Relaxed structures: Fm-3m Pd(111) on R-3m LiRhO2(0001)

8 cells of Pd(111) on 6 of LiRhO2(0001), with [10-1] along [10-10]; the film is strained by −4.6% and −4.6% in the plane and +4.9% along its normal. The learned potential PET-MAD placed the film on the substrate, for up to three pairs of terminations. DFT then relaxed up to 6 Å on each side of the interface, with the rest of the substrate held and the rest of the film rigid, and the same atoms of each slab alone.

The interface (Li24O48Pd48Rh24), relaxed in r2SCAN+rVV10:
144
Lattice="0 5.2556 0 -9.1029 0 0 0 0 46.08" pbc="T T F"
Li -6.068 3.55 7.106
Li -3.034 3.55 7.106
Li 0 3.55 7.106
O -7.587 2.678 7.879
O -4.553 2.678 7.879
O -1.518 2.678 7.879
O -6.07 5.221 7.949
O -3.035 5.221 7.949
O -0.001 5.221 7.949
Rh -6.07 1.746 8.968
Rh -3.036 1.746 8.968
Rh -0.002 1.746 8.968
Rh -7.587 4.392 9.039
Rh -4.553 4.392 9.039
Rh -1.519 4.392 9.039
O -7.589 0.913 10.072
O -4.554 0.913 10.072
O -1.52 0.913 10.072
O -6.07 3.472 10.105
O -3.035 3.472 10.105
O -0.001 3.472 10.105
Li -7.582 2.633 11.317
Li -4.548 2.633 11.317
Li -1.514 2.633 11.317
Li -9.098 5.253 11.335
Li -6.063 5.253 11.335
Li -3.029 5.253 11.335
O -6.069 1.752 12.553
O -3.034 1.752 12.553
O 0 1.752 12.553
O -7.586 4.38 12.553
O -4.551 4.38 12.553
O -1.517 4.38 12.553
Rh -7.586 0.876 13.638
Rh -4.551 0.876 13.638
Rh -1.517 0.876 13.638
Rh -6.069 3.504 13.638
Rh -3.034 3.504 13.638
Rh 0 3.504 13.638
O -6.069 0 14.723
O -3.034 0 14.723
O 0 0 14.723
O -7.586 2.628 14.723
O -4.551 2.628 14.723
O -1.517 2.628 14.723
Li -6.069 1.752 15.966
Li -3.034 1.752 15.966
Li 0 1.752 15.966
Li -7.586 4.38 15.966
Li -4.551 4.38 15.966
Li -1.517 4.38 15.966
O -7.586 0.876 17.21
O -4.551 0.876 17.21
O -1.517 0.876 17.21
O -6.069 3.504 17.21
O -3.034 3.504 17.21
O 0 3.504 17.21
Rh -6.069 0 18.295
Rh -3.034 0 18.295
Rh 0 0 18.295
Rh -7.586 2.628 18.295
Rh -4.551 2.628 18.295
Rh -1.517 2.628 18.295
O -6.069 1.752 19.38
O -3.034 1.752 19.38
O 0 1.752 19.38
O -7.586 4.38 19.38
O -4.551 4.38 19.38
O -1.517 4.38 19.38
Li -7.585 0.877 20.623
Li -4.549 0.878 20.623
Li -1.517 0.881 20.625
Li -6.069 3.503 20.641
Li -3.035 3.503 20.642
Li -0.001 3.502 20.642
O -7.588 2.649 21.862
O -4.548 2.649 21.862
O -1.516 2.646 21.865
O -6.067 5.229 21.884
O -3.033 5.227 21.886
O 0.001 5.228 21.886
Rh -9.101 1.741 22.939
Rh -6.067 1.743 22.934
Rh -3.034 1.741 22.939
Rh -7.585 4.384 22.985
Rh -4.55 4.384 22.985
Rh -1.516 4.381 22.986
O -7.581 0.904 23.972
O -4.553 0.905 23.972
O -1.517 0.895 23.976
O -9.099 3.465 24.027
O -6.068 3.465 24.023
O -3.035 3.464 24.027
Li -7.573 2.61 25.008
Li -4.565 2.616 25.009
Li -1.51 2.57 24.987
Pd -6.116 0.26 27.159
Pd -1.565 0.264 27.186
Pd -8.397 4.199 27.224
Pd -3.833 4.2 27.234
Pd -8.398 1.563 27.282
Pd -3.832 1.56 27.288
Pd -6.111 2.89 27.278
Pd -1.566 2.895 27.412
Pd -4.625 0.253 29.59
Pd -0.071 0.252 29.601
Pd -6.878 1.567 29.597
Pd -4.601 2.886 29.618
Pd -6.888 4.205 29.582
Pd -2.344 4.21 29.642
Pd -2.335 1.563 29.653
Pd -0.04 2.884 29.655
Pd -7.669 0.255 31.943
Pd -5.397 4.198 31.947
Pd -3.125 0.255 31.964
Pd -5.394 1.569 31.952
Pd -0.84 1.568 31.972
Pd -7.662 2.884 31.962
Pd -3.12 2.884 31.975
Pd -0.842 4.199 31.968
Pd -6.192 0.255 34.305
Pd -1.641 0.255 34.305
Pd -8.468 1.569 34.305
Pd -3.916 1.569 34.305
Pd -6.192 2.882 34.305
Pd -1.641 2.882 34.305
Pd -8.468 4.196 34.305
Pd -3.916 4.196 34.305
Pd -4.674 0.25 36.641
Pd -0.122 0.25 36.641
Pd -6.95 1.564 36.641
Pd -2.398 1.564 36.641
Pd -4.674 2.878 36.641
Pd -0.122 2.878 36.641
Pd -6.95 4.192 36.641
Pd -2.398 4.192 36.641
Pd -7.708 0.253 39.003
Pd -3.156 0.253 39.003
Pd -5.432 1.567 39.003
Pd -0.88 1.567 39.003
Pd -7.708 2.881 39.003
Pd -3.156 2.881 39.003
Pd -5.432 4.194 39.003
Pd -0.88 4.194 39.003

The strained slab of Fm-3m Pd(111) alone (Pd48), relaxed in r2SCAN+rVV10:
48
Lattice="0 5.2556 0 -9.1029 0 0 0 0 25.6" pbc="T T F"
Pd -6.11 0.256 6.931
Pd -1.559 0.255 6.935
Pd -8.386 1.569 6.932
Pd -3.834 1.57 6.932
Pd -6.11 2.883 6.932
Pd -1.559 2.883 6.934
Pd -8.386 4.197 6.933
Pd -3.834 4.197 6.933
Pd -4.599 0.256 9.281
Pd -0.047 0.256 9.281
Pd -6.874 1.57 9.281
Pd -2.323 1.57 9.284
Pd -4.598 2.884 9.282
Pd -0.047 2.884 9.283
Pd -6.874 4.198 9.281
Pd -2.323 4.197 9.283
Pd -7.64 0.256 11.621
Pd -3.089 0.256 11.622
Pd -5.365 1.569 11.622
Pd -0.813 1.569 11.624
Pd -7.64 2.884 11.623
Pd -3.089 2.884 11.623
Pd -5.365 4.197 11.622
Pd -0.813 4.197 11.623
Pd -6.134 0.254 13.965
Pd -1.583 0.254 13.965
Pd -8.41 1.568 13.965
Pd -3.858 1.568 13.965
Pd -6.134 2.882 13.965
Pd -1.583 2.882 13.965
Pd -8.41 4.196 13.965
Pd -3.858 4.196 13.965
Pd -4.616 0.25 16.302
Pd -0.065 0.25 16.302
Pd -6.892 1.564 16.302
Pd -2.34 1.564 16.302
Pd -4.616 2.878 16.302
Pd -0.065 2.878 16.302
Pd -6.892 4.192 16.302
Pd -2.34 4.192 16.302
Pd -7.65 0.253 18.663
Pd -3.098 0.253 18.663
Pd -5.374 1.566 18.663
Pd -0.823 1.566 18.663
Pd -7.65 2.88 18.663
Pd -3.098 2.88 18.663
Pd -5.374 4.194 18.663
Pd -0.823 4.194 18.663
